Relaxed structures from a DFT study of N on O's site in amorphous InGaZnO4 of low density (5.24 g/cm³)

They can include metastable forms and reference structures, such as a clean host or a free molecule. Learned potentials proposed many of the starting structures, and made any amorphous part.

A periodic cell (Ga24In24NO95Zn24, charge -1), relaxed in HSE06:
168
Lattice="13.3354 0 0 0 13.3354 0 0 0 13.3354" pbc="T T T"
O 13.229 5.125 0.091
Ga 11.136 1.305 0.202
O 6.244 8.922 0.155
In 12.949 9.696 0.236
O 9.365 1.903 0.389
Zn 7.432 7.326 0.538
O 4.481 11.249 0.459
O 6.682 0.574 0.582
In 1.097 6.67 0.609
O 4.536 3.386 0.723
Ga 8.95 3.666 0.704
O 3.1 7 0.677
Zn 5.006 13.001 0.681
Ga 5.558 4.922 0.766
O 11 9.994 0.846
Zn 0.136 3.472 0.956
Ga 2.057 1.045 1.225
O 7.156 3.896 1.204
Zn 5.945 2.244 1.286
O 8.791 12.41 1.45
O 1.809 2.812 1.54
O 0.147 8.233 1.612
O 11.544 0.292 1.729
O 3.748 0.615 1.764
In 5.685 10.076 1.752
In 10.736 11.712 1.871
O 12.209 2.879 2.321
O 7.875 6.728 2.315
In 3.345 3.858 2.448
O 9.549 4.224 2.369
O 4.876 5.404 2.428
O 4.073 8.988 2.435
O 13.221 10.9 2.392
O 0.883 0.379 2.542
In 7.462 0.011 2.675
O 1.92 5.521 2.691
In 3.598 6.973 2.788
Ga 12.596 1.214 2.942
Zn 7.738 4.889 2.959
O 5.886 11.929 2.955
O 6.027 1.492 3.203
Ga 0.023 9.206 3.173
O 7.074 9.395 3.233
Ga 11.129 4.085 3.256
Ga 0.983 12.045 3.329
O 12.321 5.509 3.355
O 2.79 11.675 3.396
Ga 3.177 9.913 3.73
In 4.277 13.223 3.723
Ga 7.769 7.776 3.802
O 10.47 11.385 3.87
Ga 0.71 5.09 4.022
O 1.61 9.065 4.083
O 12.083 8.746 4.346
O 4.042 3.284 4.352
Ga 5.799 2.757 4.579
O 6.94 4.174 4.565
O 8.181 0.184 4.677
O 12.275 1.131 4.71
Zn 12.044 6.894 4.7
In 6.552 10.649 4.791
O 1.075 3.518 4.859
O 3.504 7.12 4.879
O 9.288 8.074 4.856
Zn 10.485 9.683 4.883
O 11.036 3.575 4.971
O 6.679 6.924 5.037
O 4.484 9.948 4.996
O 0.502 12.13 5.107
Ga 9.543 12.345 5.119
O 3.253 0.738 5.236
O 0.488 6.238 5.456
Zn 1.795 7.734 5.575
Zn 12.78 2.78 5.725
O 8.419 11.01 5.667
O 5.638 12.298 5.788
Ga 12.484 13.116 5.895
In 2.743 2.711 5.963
In 5.066 7.913 6.025
O 6.073 1.795 6.136
Ga 6.986 5.318 6.074
Zn 1.933 13.044 6.147
Ga 6.959 0.195 6.173
O 8.846 5.456 6.332
Ga 9.543 7.117 6.433
O 10.745 12.726 6.391
Zn 10.141 3.987 6.556
O 11.385 6.86 6.64
O 6.428 9.552 6.68
O 1.118 1.567 6.759
O 10.591 9.811 6.962
In 4.494 10.779 6.956
Zn 12.956 5.384 7.083
O 0.935 8.461 7.149
O 12.062 3.647 7.413
O 5.703 6.386 7.419
In 8.413 9.907 7.415
O 6.826 4.127 7.533
O 3.811 8.845 7.451
O 2.588 11.735 7.477
In 12.191 8.584 7.648
O 12.93 12.99 7.685
O 7.718 13.329 7.838
N 3.75 3.418 7.858
O 8.69 7.898 7.874
Zn 11.403 11.575 7.878
Zn 1.423 10.232 8.042
In 5.61 2.389 8.141
Zn 4.092 5.312 8.214
O 9.566 3.274 8.305
O 1.05 5.36 8.347
Ga 0.576 0.984 8.444
O 12.861 10.362 8.548
In 7.077 7.045 8.844
Ga 8.026 4.099 8.931
In 1.548 7.298 8.857
O 4.803 11.04 9.006
O 5.163 0.495 9.071
Ga 11.426 2.979 9.106
In 8.709 1.258 9.159
O 8.017 10.754 9.261
In 3.428 12.684 9.259
O 2.148 0.902 9.401
Zn 2.744 2.82 9.4
O 3.498 6.718 9.351
O 12.803 7.546 9.394
In 4.217 8.753 9.507
In 6.484 12.262 9.538
O 13.077 2.068 9.638
O 7.182 2.584 9.617
O 2.091 9.236 9.671
O 10.791 11.824 9.742
O 10.582 1.469 9.822
Zn 0.47 4.316 9.821
O 8.144 5.641 9.91
O 6.212 8.371 10.1
O 11.903 4.38 10.224
Zn 12.465 10.818 10.383
Ga 9.185 11.547 10.46
Zn 11.593 0.13 10.722
O 8.179 13.154 10.752
O 1.786 3.449 10.899
O 13.302 12.519 10.861
Ga 12.383 7.735 11.14
O 3.092 12.03 11.245
O 6.046 11.272 11.418
Zn 9.169 6.247 11.521
Zn 0.663 2.022 11.551
Zn 1.908 9.196 11.602
In 7.149 9.466 11.629
O 11.82 9.465 11.63
O 3.903 9.107 11.712
O 11.093 6.678 11.798
O 8.836 10.704 12.023
Ga 4.356 10.896 12.012
Ga 1.395 12.35 11.982
In 11.604 4.663 12.223
O 0.611 7.843 12.191
O 8.578 7.946 12.343
O 10.628 13.232 12.452
O 9.562 4.611 12.624
Zn 10.038 9.276 12.654
O 1.188 10.671 12.717
O 12.348 2.509 12.795
In 8.535 0.024 12.893
O 1.455 0.636 12.861
O 5.953 6.276 13.017
Zn 4.577 7.695 12.973
